Relaxed structures: Fm-3m LiH(100) on P21/c La2Si2O7(001)

6 cells of LiH(100) on 1 of La2Si2O7(001), with [011] along [100]; the film is strained by +3.3% and −3.9% in the plane and +0.0% along its normal. The learned potential PET-MAD placed the film on the substrate, for up to three pairs of terminations. DFT then relaxed up to 6 Å on each side of the interface, with the rest of the substrate held and the rest of the film rigid, and the same atoms of each slab alone.

The interface (54 H, 12 La, 54 Li, 42 O and 12 Si atoms), relaxed in r2SCAN+rVV10:
174
Lattice="5.4243 0 0 0 8.7458 0 0 0 50.4" pbc="T T F"
O 3.498 3.251 6.503
La 1.684 2.153 7.041
O 0.544 3.92 7.126
Si 4.408 4.219 7.446
O 4.05 5.777 7.481
O 0.098 1.232 8.714
O 1.246 6.981 8.651
La 4.316 7.543 8.738
O 2.94 1.236 8.948
O 4.152 3.617 8.99
Si 4.285 2.062 9.415
Si 1.471 6.635 10.194
O 1.414 5.079 10.665
O 2.853 7.35 10.698
O 0.222 7.448 10.919
La 1.464 0.928 10.963
O 4.529 1.913 11.001
O 1.965 2.873 12.092
Si 1.575 4.435 12.156
La 4.201 7.076 12.843
O 0.219 4.668 13.036
O 2.808 5.109 12.97
O 2.728 0.295 13.133
O 0.138 0.736 13.199
La 4.169 2.703 13.326
Si 1.371 0.062 14.013
O 0.981 7.246 14.077
O 3.78 6.428 15.142
La 1.494 5.317 15.197
O 2.77 3.097 15.333
O 1.542 0.685 15.507
O 0.181 3.019 15.589
Si 1.545 2.225 16.013
Si 4.066 6.52 16.725
O 0.006 5.727 17.149
O 4.07 8.061 17.231
O 2.841 5.648 17.405
La 4.117 3.428 17.54
O 1.832 2.318 17.596
O 4.63 1.5 18.66
Si 4.24 8.684 18.724
La 1.442 6.043 19.411
O 0.049 8.01 19.538
O 2.884 8.451 19.605
O 5.393 4.078 19.701
O 2.803 3.637 19.768
La 1.41 1.67 19.895
Si 4.037 4.298 20.596
O 3.652 5.862 20.669
O 1.009 6.704 21.706
La 4.178 7.823 21.74
O 5.408 1.302 21.855
O 2.774 1.388 22.133
O 4.187 3.669 22.096
Si 4.17 2.119 22.587
Si 1.304 6.619 23.286
O 2.699 7.383 23.678
O 1.223 5.081 23.804
O 0.159 7.6 23.968
La 1.308 1.173 24.091
O 4.445 1.84 24.141
Si 1.189 4.559 25.386
O 1.53 2.971 25.469
La 3.999 6.837 25.678
O 5.173 4.946 26.003
O 2.307 5.446 26.14
H 3.444 0.251 26.943
Li 2.206 2.643 27.279
H 0.79 1.012 27.904
Li 5.09 2.556 27.852
Li 5.032 5.097 27.947
H 0.67 7.01 27.888
Li 2.305 5.239 28.002
Li 2.071 8.258 28.044
H 3.619 3.667 28.09
H 3.585 6.746 28.095
H 0.962 3.827 28.184
Li 4.867 8.345 28.206
H 2.216 8.307 29.947
Li 0.88 1.05 30.015
H 4.924 2.362 30.038
Li 0.914 3.834 30.023
Li 3.577 3.762 29.972
H 2.215 5.342 30.025
H 4.942 5.308 30.025
Li 3.569 6.738 30.009
Li 0.834 6.763 30.007
H 4.886 8.309 30.031
Li 3.549 1.007 30.232
H 2.238 2.374 30.172
H 0.857 0.946 32.047
Li 2.224 5.32 32.017
Li 4.927 5.308 32.01
H 0.858 6.799 32.009
H 3.568 6.794 32.017
Li 4.933 8.241 32.047
H 3.574 0.939 32.075
Li 2.211 2.436 32.065
Li 4.944 2.433 32.056
H 0.863 3.876 32.057
H 3.581 3.869 32.056
Li 2.201 8.236 32.051
Li 0.861 0.957 34.04
Li 3.573 0.957 34.04
H 2.217 2.415 34.04
H 4.929 2.415 34.04
Li 0.861 3.872 34.04
Li 3.573 3.872 34.04
H 2.217 5.33 34.04
H 4.929 5.33 34.04
Li 0.861 6.788 34.04
Li 3.573 6.788 34.04
H 2.217 8.245 34.04
H 4.929 8.245 34.04
H 0.861 0.957 36.036
H 3.573 0.957 36.036
Li 2.217 2.415 36.036
Li 4.929 2.415 36.036
H 0.861 3.872 36.036
H 3.573 3.872 36.036
Li 2.217 5.33 36.036
Li 4.929 5.33 36.036
H 0.861 6.788 36.036
H 3.573 6.788 36.036
Li 2.217 8.245 36.036
Li 4.929 8.245 36.036
Li 0.861 0.957 38.032
Li 3.573 0.957 38.032
H 2.217 2.415 38.032
H 4.929 2.415 38.032
Li 0.861 3.872 38.032
Li 3.573 3.872 38.032
H 2.217 5.33 38.032
H 4.929 5.33 38.032
Li 0.861 6.788 38.032
Li 3.573 6.788 38.032
H 2.217 8.245 38.032
H 4.929 8.245 38.032
H 0.861 0.957 40.028
H 3.573 0.957 40.028
Li 2.217 2.415 40.028
Li 4.929 2.415 40.028
H 0.861 3.872 40.028
H 3.573 3.872 40.028
Li 2.217 5.33 40.028
Li 4.929 5.33 40.028
H 0.861 6.788 40.028
H 3.573 6.788 40.028
Li 2.217 8.245 40.028
Li 4.929 8.245 40.028
Li 0.859 0.958 42.007
Li 3.571 0.958 42.007
H 2.218 2.416 42.003
H 4.93 2.416 42.003
Li 0.859 3.873 42.007
Li 3.571 3.873 42.007
H 2.218 5.331 42.003
H 4.93 5.331 42.003
Li 0.859 6.788 42.007
Li 3.571 6.788 42.007
H 2.218 8.246 42.003
H 4.93 8.246 42.003
Li 2.215 2.414 43.926
Li 4.927 2.414 43.926
Li 2.215 5.329 43.926
Li 4.927 5.329 43.926
Li 2.215 8.244 43.926
Li 4.927 8.244 43.926
H 0.861 0.959 43.989
H 3.573 0.959 43.989
H 0.861 3.874 43.989
H 3.573 3.874 43.989
H 0.861 6.789 43.989
H 3.573 6.789 43.989

The strained slab of Fm-3m LiH(100) alone (54 H and 54 Li atoms), relaxed in r2SCAN+rVV10:
108
Lattice="5.4243 0 0 0 8.7458 0 0 0 30.24" pbc="T T F"
H 0.858 0.969 7.155
H 3.57 0.969 7.155
Li 2.215 2.426 7.203
Li 4.927 2.426 7.203
H 0.858 3.884 7.155
H 3.57 3.884 7.155
Li 2.215 5.341 7.203
Li 4.927 5.341 7.203
H 0.858 6.799 7.155
H 3.57 6.799 7.155
Li 2.215 8.256 7.203
Li 4.927 8.256 7.203
Li 0.858 0.968 9.142
Li 3.57 0.968 9.142
H 2.215 2.426 9.147
H 4.927 2.426 9.147
Li 0.858 3.884 9.142
Li 3.57 3.884 9.143
H 2.215 5.341 9.147
H 4.927 5.341 9.147
Li 0.858 6.799 9.143
Li 3.57 6.799 9.143
H 2.215 8.257 9.147
H 4.927 8.257 9.147
H 0.86 0.968 11.129
H 3.572 0.968 11.129
Li 2.215 2.426 11.128
Li 4.927 2.426 11.128
H 0.86 3.884 11.129
H 3.572 3.884 11.129
Li 2.215 5.341 11.128
Li 4.927 5.341 11.128
H 0.86 6.799 11.129
H 3.572 6.799 11.129
Li 2.215 8.256 11.128
Li 4.927 8.256 11.128
Li 0.86 0.968 13.107
Li 3.572 0.968 13.107
H 2.216 2.425 13.107
H 4.928 2.425 13.107
Li 0.86 3.883 13.107
Li 3.572 3.883 13.107
H 2.216 5.341 13.107
H 4.928 5.341 13.107
Li 0.86 6.798 13.107
Li 3.572 6.798 13.107
H 2.216 8.256 13.107
H 4.928 8.256 13.107
H 0.86 0.968 15.103
H 3.572 0.968 15.103
Li 2.216 2.425 15.103
Li 4.928 2.425 15.103
H 0.86 3.883 15.103
H 3.572 3.883 15.103
Li 2.216 5.341 15.103
Li 4.928 5.341 15.103
H 0.86 6.798 15.103
H 3.572 6.798 15.103
Li 2.216 8.256 15.103
Li 4.928 8.256 15.103
Li 0.86 0.968 17.098
Li 3.572 0.968 17.098
H 2.216 2.425 17.098
H 4.928 2.425 17.098
Li 0.86 3.883 17.098
Li 3.572 3.883 17.098
H 2.216 5.341 17.098
H 4.928 5.341 17.098
Li 0.86 6.798 17.098
Li 3.572 6.798 17.098
H 2.216 8.256 17.098
H 4.928 8.256 17.098
H 0.86 0.968 19.094
H 3.572 0.968 19.094
Li 2.216 2.425 19.094
Li 4.928 2.425 19.094
H 0.86 3.883 19.094
H 3.572 3.883 19.094
Li 2.216 5.341 19.094
Li 4.928 5.341 19.094
H 0.86 6.798 19.094
H 3.572 6.798 19.094
Li 2.216 8.256 19.094
Li 4.928 8.256 19.094
Li 0.858 0.969 21.073
Li 3.57 0.969 21.073
H 2.217 2.427 21.07
H 4.929 2.427 21.07
Li 0.858 3.884 21.073
Li 3.57 3.884 21.073
H 2.217 5.342 21.07
H 4.929 5.342 21.07
Li 0.858 6.799 21.073
Li 3.57 6.799 21.073
H 2.217 8.257 21.07
H 4.929 8.257 21.07
Li 2.214 2.425 22.992
Li 4.926 2.425 22.992
Li 2.214 5.34 22.992
Li 4.926 5.34 22.992
Li 2.214 8.255 22.992
Li 4.926 8.255 22.992
H 0.86 0.97 23.055
H 3.572 0.97 23.055
H 0.86 3.885 23.055
H 3.572 3.885 23.055
H 0.86 6.8 23.055
H 3.572 6.8 23.055

The interface (54 H, 12 La, 54 Li, 42 O and 12 Si atoms), relaxed in r2SCAN+rVV10:
174
Lattice="5.4243 0 0 0 8.7458 0 0 0 51.84" pbc="T T F"
O 5.419 4.089 6.815
O 2.74 3.845 6.984
La 1.495 5.597 7.065
Si 4.106 4.247 7.713
O 3.914 5.895 7.95
O 4.29 3.49 9.146
O 1.218 6.728 9.112
La 4.183 7.782 9.347
O 0.071 1.001 9.401
O 3.008 1.152 9.735
Si 4.346 2.062 9.919
Si 1.401 6.577 10.718
O 1.389 5.036 11.191
O 2.753 7.328 11.209
O 0.139 7.409 11.353
La 1.412 0.993 11.461
O 4.686 2.287 11.495
O 1.965 2.873 12.632
Si 1.575 4.435 12.696
La 4.201 7.076 13.383
O 2.808 5.109 13.51
O 0.219 4.668 13.576
O 2.728 0.295 13.673
O 0.138 0.736 13.739
La 4.169 2.703 13.867
Si 1.371 0.062 14.554
O 0.981 7.246 14.617
La 1.494 5.317 15.737
O 3.78 6.428 15.682
O 2.77 3.097 15.873
O 1.542 0.685 16.047
O 0.181 3.019 16.129
Si 1.545 2.225 16.553
Si 4.066 6.52 17.265
O 0.006 5.727 17.689
O 4.07 8.061 17.771
O 2.841 5.648 17.945
O 1.832 2.318 18.136
La 4.117 3.428 18.08
O 4.63 1.5 19.201
Si 4.24 8.684 19.264
La 1.442 6.043 19.951
O 0.049 8.01 20.079
O 2.884 8.451 20.145
O 5.393 4.078 20.242
O 2.803 3.637 20.308
La 1.41 1.67 20.435
Si 4.035 4.328 21.111
O 3.631 5.88 21.154
O 0.925 6.494 22.309
La 4.193 7.773 22.327
O 0.015 1.349 22.474
O 2.808 1.437 22.585
O 4.202 3.731 22.633
Si 4.165 2.178 23.08
Si 1.271 6.728 23.876
O 2.599 7.65 24.075
O 0.115 7.764 24.412
La 1.404 0.996 24.479
O 1.359 5.301 24.645
O 4.285 1.991 24.69
O 1.566 2.962 25.907
Si 1.437 4.61 26.115
La 4.083 3.194 26.694
O 2.763 5.026 26.923
O 0.1 4.898 26.955
H 4.146 1.272 28.551
Li 2.791 5.496 28.744
Li 0.11 5.429 28.766
H 4.151 3.787 29.142
H 1.444 6.904 29.131
H 4.157 6.942 29.133
Li 0.114 8.26 29.128
Li 2.776 8.275 29.137
H 1.442 0.984 29.19
H 1.456 3.774 29.265
Li 0.157 2.443 29.378
Li 2.738 2.436 29.405
Li 1.448 4.013 31.136
Li 4.157 3.988 31.126
Li 1.446 6.787 31.08
Li 4.158 6.811 31.065
H 0.069 8.321 31.121
H 2.821 8.325 31.121
Li 1.442 0.95 31.204
H 0.065 2.408 31.198
H 2.826 2.409 31.209
H 0.086 5.387 31.17
H 2.806 5.391 31.178
Li 4.159 0.985 31.329
Li 0.086 5.39 33.138
Li 2.806 5.391 33.138
H 1.445 0.991 33.159
H 4.158 0.993 33.18
Li 0.097 2.483 33.165
Li 2.795 2.483 33.166
H 1.446 3.919 33.157
H 4.158 3.92 33.156
H 1.446 6.843 33.153
H 4.158 6.845 33.158
Li 0.095 8.26 33.167
Li 2.797 8.261 33.167
Li 1.446 1.004 35.154
Li 4.158 1.004 35.154
H 0.09 2.462 35.154
H 2.802 2.462 35.154
Li 1.446 3.919 35.154
Li 4.158 3.919 35.154
H 0.09 5.377 35.154
H 2.802 5.377 35.154
Li 1.446 6.835 35.154
Li 4.158 6.835 35.154
H 0.09 8.292 35.154
H 2.802 8.292 35.154
H 1.446 1.004 37.15
H 4.158 1.004 37.15
Li 0.09 2.462 37.15
Li 2.802 2.462 37.15
H 1.446 3.919 37.15
H 4.158 3.919 37.15
Li 0.09 5.377 37.15
Li 2.802 5.377 37.15
H 1.446 6.835 37.15
H 4.158 6.835 37.15
Li 0.09 8.292 37.15
Li 2.802 8.292 37.15
Li 1.446 1.004 39.145
Li 4.158 1.004 39.145
H 0.09 2.462 39.145
H 2.802 2.462 39.145
Li 1.446 3.919 39.145
Li 4.158 3.919 39.145
H 0.09 5.377 39.145
H 2.802 5.377 39.145
Li 1.446 6.835 39.145
Li 4.158 6.835 39.145
H 0.09 8.292 39.145
H 2.802 8.292 39.145
H 1.446 1.004 41.141
H 4.158 1.004 41.141
Li 0.09 2.462 41.141
Li 2.802 2.462 41.141
H 1.446 3.919 41.141
H 4.158 3.919 41.141
Li 0.09 5.377 41.141
Li 2.802 5.377 41.141
H 1.446 6.835 41.141
H 4.158 6.835 41.141
Li 0.09 8.292 41.141
Li 2.802 8.292 41.141
Li 1.444 1.005 43.12
Li 4.156 1.005 43.12
H 0.091 2.463 43.117
H 2.803 2.463 43.117
Li 1.444 3.92 43.12
Li 4.156 3.92 43.12
H 0.091 5.378 43.117
H 2.803 5.378 43.117
Li 1.444 6.835 43.12
Li 4.156 6.835 43.12
H 0.091 8.293 43.117
H 2.803 8.293 43.117
Li 0.088 2.461 45.039
Li 2.8 2.461 45.039
Li 0.088 5.376 45.039
Li 2.8 5.376 45.039
Li 0.088 8.291 45.039
Li 2.8 8.291 45.039
H 1.446 1.006 45.102
H 4.158 1.006 45.102
H 1.446 3.921 45.102
H 4.158 3.921 45.102
H 1.446 6.836 45.102
H 4.158 6.836 45.102
